Relaxed structures from a DFT study of these cases:
- a single Mo adatom on Ag(111)
- a 2-atom Mo cluster on Ag(111)
- a 3-atom Mo cluster on Ag(111)
- a 4-atom Mo cluster on Ag(111)
- a 5-atom Mo cluster on Ag(111)
- a 6-atom Mo cluster on Ag(111)

They can include metastable forms and reference structures, such as a clean host or a free molecule. Learned potentials proposed many of the starting structures, and made any amorphous part.

A slab (Ag64Mo4), relaxed in r2SCAN+rVV10 with the first 32 atoms held:
68
Lattice="11.5315 0 0 5.7657 9.9866 0 0 0 25.6" pbc="T T F"
Ag 1.441 0.832 2
Ag 4.324 0.832 2
Ag 7.207 0.832 2
Ag 10.09 0.832 2
Ag 2.883 3.329 2
Ag 5.766 3.329 2
Ag 8.649 3.329 2
Ag 11.532 3.329 2
Ag 4.324 5.826 2
Ag 7.207 5.826 2
Ag 10.09 5.826 2
Ag 12.973 5.826 2
Ag 5.766 8.322 2
Ag 8.649 8.322 2
Ag 11.532 8.322 2
Ag 14.414 8.322 2
Ag 2.883 1.664 4.354
Ag 5.766 1.664 4.354
Ag 8.649 1.664 4.354
Ag 11.532 1.664 4.354
Ag 4.324 4.161 4.354
Ag 7.207 4.161 4.354
Ag 10.09 4.161 4.354
Ag 12.973 4.161 4.354
Ag 5.766 6.658 4.354
Ag 8.649 6.658 4.354
Ag 11.532 6.658 4.354
Ag 14.414 6.658 4.354
Ag 7.207 9.154 4.354
Ag 10.09 9.154 4.354
Ag 12.973 9.154 4.354
Ag 15.856 9.154 4.354
Ag 5.736 4.973 6.627
Ag 8.683 4.973 6.636
Ag 7.208 7.526 6.635
Ag 2.9 0.03 6.653
Ag 4.339 2.515 6.717
Ag 7.185 2.502 6.695
Ag 10.107 2.467 6.656
Ag 12.972 2.497 6.691
Ag 11.504 4.998 6.724
Ag 14.378 4.988 6.651
Ag 4.345 7.509 6.691
Ag 10.092 7.458 6.702
Ag 12.973 7.488 6.693
Ag 5.776 9.967 6.714
Ag 11.531 9.98 6.692
Ag 14.411 9.985 6.69
Ag 7.193 5.823 8.763
Ag 4.228 5.816 8.927
Ag 1.451 0.841 9.036
Ag 7.208 0.823 9.034
Ag 10.118 0.778 9.032
Ag 4.353 0.881 9.032
Ag 8.7 3.232 8.951
Ag 2.885 3.337 9.043
Ag 11.522 3.317 9.043
Ag 12.928 5.823 9.036
Ag 11.519 8.316 9.041
Ag 14.425 8.314 9.042
Ag 8.685 8.421 8.953
Ag 5.81 3.385 9.231
Ag 5.812 8.262 9.227
Ag 10.047 5.817 9.271
Mo 7.996 4.715 11.203
Mo 8.033 6.904 11.2
Mo 5.658 5.847 11.319
Mo 6.646 5.835 13.159

A slab (Ag64Mo4), relaxed in r2SCAN+rVV10 with the first 32 atoms held:
68
Lattice="11.5315 0 0 5.7657 9.9866 0 0 0 25.6" pbc="T T F"
Ag 1.441 0.832 2
Ag 4.324 0.832 2
Ag 7.207 0.832 2
Ag 10.09 0.832 2
Ag 2.883 3.329 2
Ag 5.766 3.329 2
Ag 8.649 3.329 2
Ag 11.532 3.329 2
Ag 4.324 5.826 2
Ag 7.207 5.826 2
Ag 10.09 5.826 2
Ag 12.973 5.826 2
Ag 5.766 8.322 2
Ag 8.649 8.322 2
Ag 11.532 8.322 2
Ag 14.414 8.322 2
Ag 2.883 1.664 4.354
Ag 5.766 1.664 4.354
Ag 8.649 1.664 4.354
Ag 11.532 1.664 4.354
Ag 4.324 4.161 4.354
Ag 7.207 4.161 4.354
Ag 10.09 4.161 4.354
Ag 12.973 4.161 4.354
Ag 5.766 6.658 4.354
Ag 8.649 6.658 4.354
Ag 11.532 6.658 4.354
Ag 14.414 6.658 4.354
Ag 7.207 9.154 4.354
Ag 10.09 9.154 4.354
Ag 12.973 9.154 4.354
Ag 15.856 9.154 4.354
Ag 5.792 0.004 6.704
Ag 8.649 0.001 6.675
Ag 1.442 2.494 6.697
Ag 4.333 2.487 6.685
Ag 7.217 2.488 6.689
Ag 10.096 2.515 6.654
Ag 2.891 4.992 6.666
Ag 5.77 4.993 6.665
Ag 8.644 4.997 6.681
Ag 11.527 4.999 6.674
Ag 7.174 7.496 6.709
Ag 10.062 7.479 6.656
Ag 12.967 7.49 6.673
Ag 15.844 7.508 6.689
Ag 5.777 9.966 6.681
Ag 8.664 9.984 6.694
Ag 10.16 0.9 8.93
Ag 1.464 0.82 9.029
Ag 2.907 3.301 9.033
Ag 5.765 3.349 9.01
Ag 8.673 3.346 9.035
Ag 11.552 3.343 9.038
Ag 4.359 5.798 9.005
Ag 7.208 5.822 9.029
Ag 13.005 5.758 8.979
Ag 8.594 8.313 9.032
Ag 11.422 8.287 8.957
Ag 4.352 0.825 9.056
Ag 7.223 0.936 9.112
Ag 10.064 5.806 9.053
Mo 14.362 8.323 9.086
Ag 5.694 8.325 9.174
Mo 14.507 7.171 11.038
Mo 12.877 9.022 11.218
Mo 14.91 9.694 11.201
Ag 11.724 6.433 11.289

A slab (Ag64Mo4, net moment 0.2 μB), relaxed in RPBE with the first 32 atoms held:
68
Lattice="11.9102 0 0 5.9551 10.3145 0 0 0 26.4407" pbc="T T F"
Ag 1.488 0.859 2.066
Ag 4.466 0.859 2.066
Ag 7.444 0.859 2.066
Ag 10.421 0.859 2.066
Ag 2.978 3.438 2.066
Ag 5.955 3.438 2.066
Ag 8.933 3.438 2.066
Ag 11.911 3.438 2.066
Ag 4.466 6.017 2.066
Ag 7.444 6.017 2.066
Ag 10.421 6.017 2.066
Ag 13.399 6.017 2.066
Ag 5.955 8.595 2.066
Ag 8.933 8.595 2.066
Ag 11.911 8.595 2.066
Ag 14.887 8.595 2.066
Ag 2.978 1.719 4.497
Ag 5.955 1.719 4.497
Ag 8.933 1.719 4.497
Ag 11.911 1.719 4.497
Ag 4.466 4.298 4.497
Ag 7.444 4.298 4.497
Ag 10.421 4.298 4.497
Ag 13.399 4.298 4.497
Ag 5.955 6.877 4.497
Ag 8.933 6.877 4.497
Ag 11.911 6.877 4.497
Ag 14.887 6.877 4.497
Ag 7.444 9.455 4.497
Ag 10.421 9.455 4.497
Ag 13.399 9.455 4.497
Ag 16.377 9.455 4.497
Ag 0.001 0.004 6.902
Ag 5.962 0.011 6.865
Ag 8.93 0.001 6.888
Ag 1.486 2.576 6.902
Ag 4.465 2.555 6.91
Ag 7.431 2.588 6.881
Ag 10.411 2.585 6.884
Ag 5.924 5.175 6.899
Ag 8.918 5.163 6.881
Ag 11.908 5.159 6.888
Ag 14.882 5.152 6.902
Ag 7.464 7.749 6.91
Ag 10.415 7.725 6.865
Ag 13.428 7.719 6.863
Ag 16.378 7.743 6.902
Ag 8.952 10.303 6.923
Ag 11.935 8.582 9.13
Ag 1.517 0.843 9.32
Ag 7.459 0.922 9.32
Ag 10.433 0.885 9.307
Ag 2.987 3.413 9.307
Ag 11.894 3.415 9.306
Ag 5.931 3.471 9.297
Ag 8.91 3.451 9.29
Ag 13.365 5.926 9.329
Ag 7.404 6.021 9.297
Ag 10.375 5.972 9.32
Ag 5.982 8.6 9.307
Ag 14.95 8.67 9.329
Ag 4.498 0.847 9.42
Ag 4.385 6.063 9.396
Ag 8.96 8.573 9.422
Mo 11.706 7.133 11.634
Mo 13.079 9.502 11.635
Mo 13.994 7.391 11.681
Mo 10.797 9.241 11.669

A slab (Ag64Mo4, net moment 0.3 μB), relaxed in PBEsol with the first 32 atoms held:
68
Lattice="11.467 0 0 5.7335 9.9307 0 0 0 25.4569" pbc="T T F"
Ag 1.433 0.827 1.989
Ag 4.3 0.827 1.989
Ag 7.167 0.827 1.989
Ag 10.034 0.827 1.989
Ag 2.867 3.31 1.989
Ag 5.734 3.31 1.989
Ag 8.601 3.31 1.989
Ag 11.467 3.31 1.989
Ag 4.3 5.793 1.989
Ag 7.167 5.793 1.989
Ag 10.034 5.793 1.989
Ag 12.901 5.793 1.989
Ag 5.734 8.275 1.989
Ag 8.601 8.275 1.989
Ag 11.467 8.275 1.989
Ag 14.333 8.275 1.989
Ag 2.867 1.655 4.33
Ag 5.734 1.655 4.33
Ag 8.601 1.655 4.33
Ag 11.467 1.655 4.33
Ag 4.3 4.138 4.33
Ag 7.167 4.138 4.33
Ag 10.034 4.138 4.33
Ag 12.901 4.138 4.33
Ag 5.734 6.621 4.33
Ag 8.601 6.621 4.33
Ag 11.467 6.621 4.33
Ag 14.333 6.621 4.33
Ag 7.167 9.103 4.33
Ag 10.034 9.103 4.33
Ag 12.9 9.103 4.33
Ag 15.767 9.103 4.33
Ag 5.736 0.013 6.617
Ag 8.594 0.01 6.633
Ag 7.15 2.5 6.629
Ag 10.018 2.491 6.64
Ag 2.866 4.956 6.645
Ag 5.705 4.982 6.65
Ag 8.577 4.971 6.629
Ag 11.455 4.965 6.633
Ag 10.024 7.44 6.618
Ag 12.932 7.43 6.608
Ag 4.308 7.453 6.645
Ag 11.462 0.007 6.658
Ag 4.294 2.466 6.656
Ag 12.892 2.484 6.658
Ag 7.178 7.462 6.657
Ag 8.612 9.924 6.671
Ag 11.507 8.253 8.801
Ag 1.451 0.817 8.983
Ag 7.167 0.901 8.964
Ag 10.035 0.859 8.975
Ag 2.869 3.288 8.972
Ag 5.704 3.347 8.959
Ag 8.571 3.327 8.961
Ag 11.441 3.292 8.975
Ag 12.867 5.697 8.955
Ag 4.227 5.835 9.044
Ag 7.12 5.8 8.959
Ag 9.97 5.755 8.964
Ag 5.754 8.284 8.972
Ag 14.4 8.351 8.955
Ag 4.322 0.828 9.051
Ag 8.612 8.256 9.053
Mo 11.269 6.831 11.2
Mo 13.532 7.082 11.222
Mo 10.366 8.915 11.213
Mo 12.624 9.168 11.201

A slab (Ag64Mo4), relaxed in RPBE with the first 32 atoms held:
68
Lattice="11.9102 0 0 5.9551 10.3145 0 0 0 26.4407" pbc="T T F"
Ag 1.488 0.859 2.066
Ag 4.466 0.859 2.066
Ag 7.444 0.859 2.066
Ag 10.421 0.859 2.066
Ag 2.978 3.438 2.066
Ag 5.955 3.438 2.066
Ag 8.933 3.438 2.066
Ag 11.911 3.438 2.066
Ag 4.466 6.017 2.066
Ag 7.444 6.017 2.066
Ag 10.421 6.017 2.066
Ag 13.399 6.017 2.066
Ag 5.955 8.595 2.066
Ag 8.933 8.595 2.066
Ag 11.911 8.595 2.066
Ag 14.887 8.595 2.066
Ag 2.978 1.719 4.497
Ag 5.955 1.719 4.497
Ag 8.933 1.719 4.497
Ag 11.911 1.719 4.497
Ag 4.466 4.298 4.497
Ag 7.444 4.298 4.497
Ag 10.421 4.298 4.497
Ag 13.399 4.298 4.497
Ag 5.955 6.877 4.497
Ag 8.933 6.877 4.497
Ag 11.911 6.877 4.497
Ag 14.887 6.877 4.497
Ag 7.444 9.455 4.497
Ag 10.421 9.455 4.497
Ag 13.399 9.455 4.497
Ag 16.377 9.455 4.497
Ag 5.925 5.14 6.833
Ag 8.961 5.138 6.846
Ag 7.446 7.77 6.845
Ag 2.995 0.027 6.865
Ag 4.484 2.6 6.926
Ag 7.423 2.588 6.91
Ag 10.435 2.552 6.869
Ag 13.397 2.581 6.9
Ag 11.878 5.165 6.936
Ag 14.856 5.156 6.865
Ag 10.419 7.703 6.914
Ag 13.396 7.735 6.901
Ag 4.49 7.752 6.904
Ag 5.967 10.291 6.922
Ag 11.91 10.31 6.899
Ag 14.886 10.313 6.897
Ag 7.414 6.016 9.044
Ag 4.37 6.008 9.228
Ag 7.447 0.85 9.31
Ag 10.454 0.799 9.308
Ag 1.5 0.872 9.313
Ag 4.5 0.916 9.309
Ag 8.988 3.343 9.254
Ag 2.984 3.449 9.324
Ag 11.898 3.431 9.324
Ag 13.349 6.016 9.315
Ag 11.894 8.588 9.321
Ag 14.901 8.586 9.32
Ag 8.973 8.697 9.253
Ag 6.014 3.51 9.574
Ag 10.361 6.011 9.63
Ag 6.016 8.521 9.571
Mo 8.221 4.913 11.529
Mo 8.25 7.102 11.524
Mo 5.87 6.028 11.715
Mo 6.883 6.027 13.563

A slab (Ag64Mo4), relaxed in PBEsol with the first 32 atoms held:
68
Lattice="11.467 0 0 5.7335 9.9307 0 0 0 25.4569" pbc="T T F"
Ag 1.433 0.827 1.989
Ag 4.3 0.827 1.989
Ag 7.167 0.827 1.989
Ag 10.034 0.827 1.989
Ag 2.867 3.31 1.989
Ag 5.734 3.31 1.989
Ag 8.601 3.31 1.989
Ag 11.467 3.31 1.989
Ag 4.3 5.793 1.989
Ag 7.167 5.793 1.989
Ag 10.034 5.793 1.989
Ag 12.901 5.793 1.989
Ag 5.734 8.275 1.989
Ag 8.601 8.275 1.989
Ag 11.467 8.275 1.989
Ag 14.333 8.275 1.989
Ag 2.867 1.655 4.33
Ag 5.734 1.655 4.33
Ag 8.601 1.655 4.33
Ag 11.467 1.655 4.33
Ag 4.3 4.138 4.33
Ag 7.167 4.138 4.33
Ag 10.034 4.138 4.33
Ag 12.901 4.138 4.33
Ag 5.734 6.621 4.33
Ag 8.601 6.621 4.33
Ag 11.467 6.621 4.33
Ag 14.333 6.621 4.33
Ag 7.167 9.103 4.33
Ag 10.034 9.103 4.33
Ag 12.9 9.103 4.33
Ag 15.767 9.103 4.33
Ag 2.883 0.03 6.612
Ag 10.051 2.452 6.615
Ag 12.899 2.483 6.647
Ag 5.704 4.946 6.588
Ag 8.632 4.944 6.599
Ag 14.298 4.961 6.613
Ag 7.169 7.482 6.597
Ag 11.466 9.924 6.649
Ag 14.331 9.928 6.647
Ag 4.315 2.501 6.673
Ag 7.145 2.488 6.655
Ag 11.439 4.969 6.68
Ag 10.034 7.417 6.661
Ag 12.9 7.445 6.651
Ag 4.322 7.464 6.652
Ag 5.745 9.909 6.67
Ag 7.149 5.791 8.713
Ag 8.654 3.208 8.893
Ag 4.203 5.782 8.875
Ag 8.639 8.378 8.896
Ag 1.443 0.838 8.969
Ag 7.168 0.815 8.969
Ag 10.063 0.77 8.966
Ag 4.33 0.877 8.966
Ag 2.867 3.317 8.975
Ag 11.459 3.297 8.977
Ag 12.854 5.79 8.971
Ag 11.456 8.27 8.978
Ag 14.341 8.267 8.977
Ag 5.779 3.367 9.17
Ag 9.99 5.784 9.207
Ag 5.781 8.214 9.166
Mo 7.958 4.684 11.109
Mo 8.001 6.865 11.106
Mo 5.629 5.815 11.234
Mo 6.629 5.802 13.073

A slab (Ag64Mo5, net moment 3.5 μB), relaxed in r2SCAN+rVV10 with the first 32 atoms held:
69
Lattice="11.5315 0 0 5.7657 9.9866 0 0 0 25.6" pbc="T T F"
Ag 1.441 0.832 2
Ag 4.324 0.832 2
Ag 7.207 0.832 2
Ag 10.09 0.832 2
Ag 2.883 3.329 2
Ag 5.766 3.329 2
Ag 8.649 3.329 2
Ag 11.532 3.329 2
Ag 4.324 5.826 2
Ag 7.207 5.826 2
Ag 10.09 5.826 2
Ag 12.973 5.826 2
Ag 5.766 8.322 2
Ag 8.649 8.322 2
Ag 11.532 8.322 2
Ag 14.414 8.322 2
Ag 2.883 1.664 4.354
Ag 5.766 1.664 4.354
Ag 8.649 1.664 4.354
Ag 11.532 1.664 4.354
Ag 4.324 4.161 4.354
Ag 7.207 4.161 4.354
Ag 10.09 4.161 4.354
Ag 12.973 4.161 4.354
Ag 5.766 6.658 4.354
Ag 8.649 6.658 4.354
Ag 11.532 6.658 4.354
Ag 14.414 6.658 4.354
Ag 7.207 9.154 4.354
Ag 10.09 9.154 4.354
Ag 12.973 9.154 4.354
Ag 15.856 9.154 4.354
Ag 7.181 2.503 6.633
Ag 10.125 2.498 6.605
Ag 5.795 9.95 6.647
Ag 5.735 0.001 6.664
Ag 1.439 2.48 6.72
Ag 4.314 2.501 6.686
Ag 2.893 4.993 6.703
Ag 5.777 5.012 6.72
Ag 8.655 5.014 6.658
Ag 11.547 4.997 6.682
Ag 7.224 7.447 6.697
Ag 10.106 7.499 6.68
Ag 12.99 7.507 6.716
Ag 15.833 7.501 6.716
Ag 8.621 9.981 6.714
Ag 14.39 9.984 6.674
Ag 10.141 0.834 8.841
Ag 8.693 3.271 8.814
Ag 4.248 0.836 9.031
Ag 7.084 0.875 8.978
Ag 2.865 3.337 9.044
Ag 10.13 5.88 9.022
Ag 13.005 5.862 9.032
Ag 5.842 8.228 8.998
Ag 8.659 8.305 9.049
Ag 11.55 8.357 9.043
Ag 5.708 3.34 9.051
Ag 11.565 3.397 9.073
Ag 4.345 5.837 9.077
Ag 1.377 0.826 9.192
Ag 7.269 5.729 9.223
Ag 14.426 8.354 9.199
Mo 16.245 9.469 11.239
Mo 8.596 0.524 11.273
Mo 10.217 2.348 11.32
Mo 7.471 3.076 11.319
Mo 9.161 4.406 11.294

A slab (Ag64Mo5, net moment 3.7 μB), relaxed in r2SCAN+rVV10 with the first 32 atoms held:
69
Lattice="11.5315 0 0 5.7657 9.9866 0 0 0 25.6" pbc="T T F"
Ag 1.441 0.832 2
Ag 4.324 0.832 2
Ag 7.207 0.832 2
Ag 10.09 0.832 2
Ag 2.883 3.329 2
Ag 5.766 3.329 2
Ag 8.649 3.329 2
Ag 11.532 3.329 2
Ag 4.324 5.826 2
Ag 7.207 5.826 2
Ag 10.09 5.826 2
Ag 12.973 5.826 2
Ag 5.766 8.322 2
Ag 8.649 8.322 2
Ag 11.532 8.322 2
Ag 14.414 8.322 2
Ag 2.883 1.664 4.354
Ag 5.766 1.664 4.354
Ag 8.649 1.664 4.354
Ag 11.532 1.664 4.354
Ag 4.324 4.161 4.354
Ag 7.207 4.161 4.354
Ag 10.09 4.161 4.354
Ag 12.973 4.161 4.354
Ag 5.766 6.658 4.354
Ag 8.649 6.658 4.354
Ag 11.532 6.658 4.354
Ag 14.414 6.658 4.354
Ag 7.207 9.154 4.354
Ag 10.09 9.154 4.354
Ag 12.973 9.154 4.354
Ag 15.856 9.154 4.354
Ag 7.232 2.483 6.646
Ag 2.88 0.003 6.693
Ag 11.526 0.009 6.702
Ag 1.461 2.502 6.701
Ag 4.322 2.494 6.675
Ag 10.11 2.489 6.677
Ag 5.771 5.008 6.661
Ag 8.641 5 6.67
Ag 11.519 4.995 6.697
Ag 14.399 4.982 6.667
Ag 7.202 7.504 6.68
Ag 10.081 7.49 6.695
Ag 12.978 7.495 6.716
Ag 15.856 7.497 6.669
Ag 11.521 9.982 6.666
Ag 14.427 9.979 6.687
Ag 5.816 3.318 8.898
Ag 4.224 5.846 8.943
Ag 7.189 0.735 8.966
Ag 1.431 0.838 9.033
Ag 11.578 3.319 9.041
Ag 8.742 3.364 8.974
Ag 12.947 5.812 9.047
Ag 7.268 5.88 9.023
Ag 11.508 8.309 9.049
Ag 4.309 0.816 9.061
Ag 10.055 0.851 9.113
Ag 2.929 3.323 9.122
Ag 10.099 5.836 9.062
Ag 5.749 8.342 9.054
Ag 8.636 8.345 9.058
Ag 14.43 8.316 9.087
Mo 5.853 1.791 11.328
Mo 8.003 1.995 11.32
Mo 7.329 4.206 11.337
Mo 4.883 4.391 11.324
Mo 5.606 6.438 11.257

A slab (Ag64Mo5, net moment 0.9 μB), relaxed in r2SCAN+rVV10 with the first 32 atoms held:
69
Lattice="11.5315 0 0 5.7657 9.9866 0 0 0 25.6" pbc="T T F"
Ag 1.441 0.832 2
Ag 4.324 0.832 2
Ag 7.207 0.832 2
Ag 10.09 0.832 2
Ag 2.883 3.329 2
Ag 5.766 3.329 2
Ag 8.649 3.329 2
Ag 11.532 3.329 2
Ag 4.324 5.826 2
Ag 7.207 5.826 2
Ag 10.09 5.826 2
Ag 12.973 5.826 2
Ag 5.766 8.322 2
Ag 8.649 8.322 2
Ag 11.532 8.322 2
Ag 14.414 8.322 2
Ag 2.883 1.664 4.354
Ag 5.766 1.664 4.354
Ag 8.649 1.664 4.354
Ag 11.532 1.664 4.354
Ag 4.324 4.161 4.354
Ag 7.207 4.161 4.354
Ag 10.09 4.161 4.354
Ag 12.973 4.161 4.354
Ag 5.766 6.658 4.354
Ag 8.649 6.658 4.354
Ag 11.532 6.658 4.354
Ag 14.414 6.658 4.354
Ag 7.207 9.154 4.354
Ag 10.09 9.154 4.354
Ag 12.973 9.154 4.354
Ag 15.856 9.154 4.354
Ag 7.2 2.526 6.627
Ag 8.64 5.029 6.636
Ag 10.06 7.48 6.645
Ag 11.504 9.969 6.627
Ag 0.007 0.002 6.702
Ag 2.894 0.013 6.707
Ag 1.453 2.499 6.702
Ag 4.347 2.485 6.732
Ag 10.11 2.481 6.668
Ag 2.886 4.985 6.704
Ag 5.758 4.976 6.713
Ag 11.533 4.996 6.692
Ag 4.327 7.487 6.697
Ag 7.181 7.505 6.7
Ag 12.991 7.485 6.668
Ag 14.442 9.977 6.655
Ag 7.168 0.858 8.805
Ag 8.678 3.422 8.887
Ag 11.464 8.238 8.925
Ag 11.54 3.333 9.046
Ag 7.195 5.846 9.033
Ag 10.079 5.825 9.036
Ag 8.624 8.321 9.035
Ag 1.464 0.834 9.051
Ag 10.129 0.852 9.087
Ag 2.922 3.311 9.061
Ag 4.328 5.821 9.05
Ag 12.976 5.824 9.051
Ag 5.729 8.342 9.104
Ag 14.411 8.299 9.054
Ag 4.338 0.796 9.159
Ag 5.802 3.333 9.206
Mo 12.63 9.368 11.141
Mo 8.311 1.945 11.171
Mo 5.925 1.467 11.56
Mo 14.882 9.638 11.583
Mo 7.792 1.079 13.15

A slab (Ag64Mo5, net moment 0.9 μB), relaxed in r2SCAN+rVV10 with the first 32 atoms held:
69
Lattice="11.5315 0 0 5.7657 9.9866 0 0 0 25.6" pbc="T T F"
Ag 1.441 0.832 2
Ag 4.324 0.832 2
Ag 7.207 0.832 2
Ag 10.09 0.832 2
Ag 2.883 3.329 2
Ag 5.766 3.329 2
Ag 8.649 3.329 2
Ag 11.532 3.329 2
Ag 4.324 5.826 2
Ag 7.207 5.826 2
Ag 10.09 5.826 2
Ag 12.973 5.826 2
Ag 5.766 8.322 2
Ag 8.649 8.322 2
Ag 11.532 8.322 2
Ag 14.414 8.322 2
Ag 2.883 1.664 4.354
Ag 5.766 1.664 4.354
Ag 8.649 1.664 4.354
Ag 11.532 1.664 4.354
Ag 4.324 4.161 4.354
Ag 7.207 4.161 4.354
Ag 10.09 4.161 4.354
Ag 12.973 4.161 4.354
Ag 5.766 6.658 4.354
Ag 8.649 6.658 4.354
Ag 11.532 6.658 4.354
Ag 14.414 6.658 4.354
Ag 7.207 9.154 4.354
Ag 10.09 9.154 4.354
Ag 12.973 9.154 4.354
Ag 15.856 9.154 4.354
Ag 5.794 9.975 6.63
Ag 8.674 9.964 6.641
Ag 11.505 9.958 6.633
Ag 14.395 9.966 6.628
Ag 4.324 2.495 6.691
Ag 7.214 2.523 6.666
Ag 10.086 2.529 6.656
Ag 12.97 2.516 6.668
Ag 2.892 5.003 6.702
Ag 5.757 5.005 6.7
Ag 8.644 4.991 6.708
Ag 11.536 4.989 6.705
Ag 7.192 7.493 6.706
Ag 10.092 7.456 6.698
Ag 12.993 7.49 6.712
Ag 15.855 7.517 6.729
Ag 10.083 0.8 8.804
Ag 1.562 0.821 8.916
Ag 7.105 0.817 8.878
Ag 4.333 0.823 9.035
Ag 2.89 3.339 9.045
Ag 5.757 3.341 9.04
Ag 7.198 5.84 9.048
Ag 12.973 5.822 9.049
Ag 8.665 8.3 9.035
Ag 11.521 8.299 9.034
Ag 8.612 3.329 9.122
Ag 11.555 3.309 9.088
Ag 10.091 5.774 9.089
Ag 4.322 5.876 9.064
Ag 5.796 8.359 9.149
Ag 14.386 8.349 9.202
Mo 11.521 1.093 11.14
Mo 8.573 1.064 11.172
Mo 10.16 2.91 11.595
Mo 15.951 9.232 11.573
Mo 9.594 1.067 13.151

A slab (Ag64Mo5, net moment 1.1 μB), relaxed in r2SCAN+rVV10 with the first 32 atoms held:
69
Lattice="11.5315 0 0 5.7657 9.9866 0 0 0 25.6" pbc="T T F"
Ag 1.441 0.832 2
Ag 4.324 0.832 2
Ag 7.207 0.832 2
Ag 10.09 0.832 2
Ag 2.883 3.329 2
Ag 5.766 3.329 2
Ag 8.649 3.329 2
Ag 11.532 3.329 2
Ag 4.324 5.826 2
Ag 7.207 5.826 2
Ag 10.09 5.826 2
Ag 12.973 5.826 2
Ag 5.766 8.322 2
Ag 8.649 8.322 2
Ag 11.532 8.322 2
Ag 14.414 8.322 2
Ag 2.883 1.664 4.354
Ag 5.766 1.664 4.354
Ag 8.649 1.664 4.354
Ag 11.532 1.664 4.354
Ag 4.324 4.161 4.354
Ag 7.207 4.161 4.354
Ag 10.09 4.161 4.354
Ag 12.973 4.161 4.354
Ag 5.766 6.658 4.354
Ag 8.649 6.658 4.354
Ag 11.532 6.658 4.354
Ag 14.414 6.658 4.354
Ag 7.207 9.154 4.354
Ag 10.09 9.154 4.354
Ag 12.973 9.154 4.354
Ag 15.856 9.154 4.354
Ag 11.534 0.022 6.65
Ag 8.646 0.01 6.669
Ag 1.46 2.51 6.677
Ag 4.329 2.492 6.685
Ag 7.204 2.498 6.686
Ag 10.093 2.496 6.686
Ag 2.917 5.009 6.717
Ag 5.758 4.992 6.682
Ag 8.666 4.982 6.655
Ag 11.537 4.995 6.667
Ag 7.208 7.485 6.675
Ag 10.087 7.49 6.701
Ag 12.965 7.494 6.672
Ag 15.849 7.485 6.69
Ag 8.648 9.976 6.699
Ag 11.533 9.984 6.698
Ag 4.308 0.808 9.036
Ag 7.189 0.818 9.044
Ag 10.078 0.847 9.042
Ag 1.454 0.857 9.015
Ag 5.776 3.283 9.049
Ag 8.655 3.297 9.044
Ag 11.529 3.316 9.028
Ag 7.296 5.757 8.957
Ag 10.116 5.816 9.039
Ag 12.945 5.796 8.993
Ag 5.777 8.424 8.952
Ag 14.386 8.37 8.998
Ag 2.9 3.307 9.056
Ag 8.61 8.291 9.094
Ag 11.483 8.33 9.054
Mo 4.386 5.845 9.188
Mo 3.21 5.241 11.123
Mo 4.303 7.419 11.206
Mo 5.663 5.024 11.31
Mo 6.563 7.068 11.291
Ag 12.941 7.441 11.28

A slab (Ag64Mo5, net moment 3 μB), relaxed in RPBE with the first 32 atoms held:
69
Lattice="11.9102 0 0 5.9551 10.3145 0 0 0 26.4407" pbc="T T F"
Ag 1.488 0.859 2.066
Ag 4.466 0.859 2.066
Ag 7.444 0.859 2.066
Ag 10.421 0.859 2.066
Ag 2.978 3.438 2.066
Ag 5.955 3.438 2.066
Ag 8.933 3.438 2.066
Ag 11.911 3.438 2.066
Ag 4.466 6.017 2.066
Ag 7.444 6.017 2.066
Ag 10.421 6.017 2.066
Ag 13.399 6.017 2.066
Ag 5.955 8.595 2.066
Ag 8.933 8.595 2.066
Ag 11.911 8.595 2.066
Ag 14.887 8.595 2.066
Ag 2.978 1.719 4.497
Ag 5.955 1.719 4.497
Ag 8.933 1.719 4.497
Ag 11.911 1.719 4.497
Ag 4.466 4.298 4.497
Ag 7.444 4.298 4.497
Ag 10.421 4.298 4.497
Ag 13.399 4.298 4.497
Ag 5.955 6.877 4.497
Ag 8.933 6.877 4.497
Ag 11.911 6.877 4.497
Ag 14.887 6.877 4.497
Ag 7.444 9.455 4.497
Ag 10.421 9.455 4.497
Ag 13.399 9.455 4.497
Ag 16.377 9.455 4.497
Ag 7.415 2.582 6.846
Ag 10.456 2.577 6.814
Ag 2.942 0 6.924
Ag 5.922 0.007 6.877
Ag 4.459 2.594 6.907
Ag 13.387 2.562 6.945
Ag 2.984 5.157 6.909
Ag 5.97 5.169 6.941
Ag 8.938 5.171 6.868
Ag 11.921 5.158 6.897
Ag 7.457 7.687 6.915
Ag 10.435 7.745 6.887
Ag 13.419 7.758 6.929
Ag 16.352 7.753 6.928
Ag 5.987 10.274 6.854
Ag 14.858 10.312 6.879
Ag 10.475 0.847 9.101
Ag 8.975 3.358 9.089
Ag 4.372 0.87 9.306
Ag 7.31 0.902 9.281
Ag 2.955 3.448 9.325
Ag 4.487 6.024 9.337
Ag 10.455 6.086 9.309
Ag 13.428 6.057 9.304
Ag 6.027 8.493 9.3
Ag 8.935 8.584 9.325
Ag 11.931 8.637 9.316
Ag 5.918 3.449 9.392
Ag 11.927 3.525 9.401
Ag 1.393 0.859 9.546
Ag 14.91 8.63 9.547
Ag 7.525 5.899 9.557
Mo 8.927 0.548 11.581
Mo 10.565 2.326 11.633
Mo 9.561 4.471 11.605
Mo 16.78 9.844 11.558
Mo 7.851 3.18 11.681
